Relaxed crystal structures

Cu2MgO4 (P2/m), relaxed in r2SCAN+U:
{"group": "P2/m", "cell": {"a": 5.345, "b": 2.726, "c": 5.983, "beta": 95.26}, "sites": [["Mg", "1a", 0, 0, 0], ["Cu", "1d", 0.5, 0, 0], ["Cu", "1f", 0, 0.5, 0.5], ["O", "2n", 0.292, 0.5, 0.0824], ["O", "2m", -0.1062, 0, 0.3124]]}

Cu3(BO3)2 (P6/m), relaxed in r2SCAN+U:
{"group": "P6/m", "cell": {"a": 8.724, "c": 2.883}, "sites": [["B", "2c", "1/3", "2/3", 0], ["Cu", "3g", 0.5, 0, 0.5], ["O", "6j", 0.6319, 0.161, 0]]}

Ni3(BO3)2 (P6/m), no spin, relaxed in r2SCAN+U:
{"group": "P6/m", "cell": {"a": 8.482, "c": 2.78}, "sites": [["B", "2c", "1/3", "2/3", 0], ["Ni", "3g", 0.5, 0, 0.5], ["O", "6j", 0.6374, 0.1582, 0]]}

LiCuO2 (I4/m), relaxed in r2SCAN+U:
{"group": "I4/m", "cell": {"a": 11.782, "c": 2.7}, "sites": [["Li", "8h", 0.0802, 0.2, 0], ["Cu", "8h", 0.2124, 0.3729, 0], ["O", "8h", 0.1939, 0.0799, 0], ["O", "8h", 0.6245, 0.8156, 0]]}

LiCuO2 (P63/m), relaxed in r2SCAN+U:
{"group": "P6_3/m", "cell": {"a": 12.22, "c": 2.695}, "sites": [["Li", "6h", 0.4978, 0.8251, 0.25], ["Cu", "6h", 0.6403, 0.0669, 0.25], ["O", "6h", 0.3335, 0.8219, 0.25], ["O", "6h", 0.3955, 0.0472, 0.25]]}

LiCuO2 (P21/c), relaxed in r2SCAN+U:
{"group": "P2_1/c", "cell": {"a": 4.875, "b": 6.108, "c": 4.944, "beta": 103.77}, "sites": [["Li", "4e", 0.2334, 0.1197, 0.4918], ["Cu", "4e", 0.2676, 0.6273, 0.5054], ["O", "4e", 0.0554, 0.6692, 0.7669], ["O", "4e", 0.4876, 0.0825, 0.2205]]}
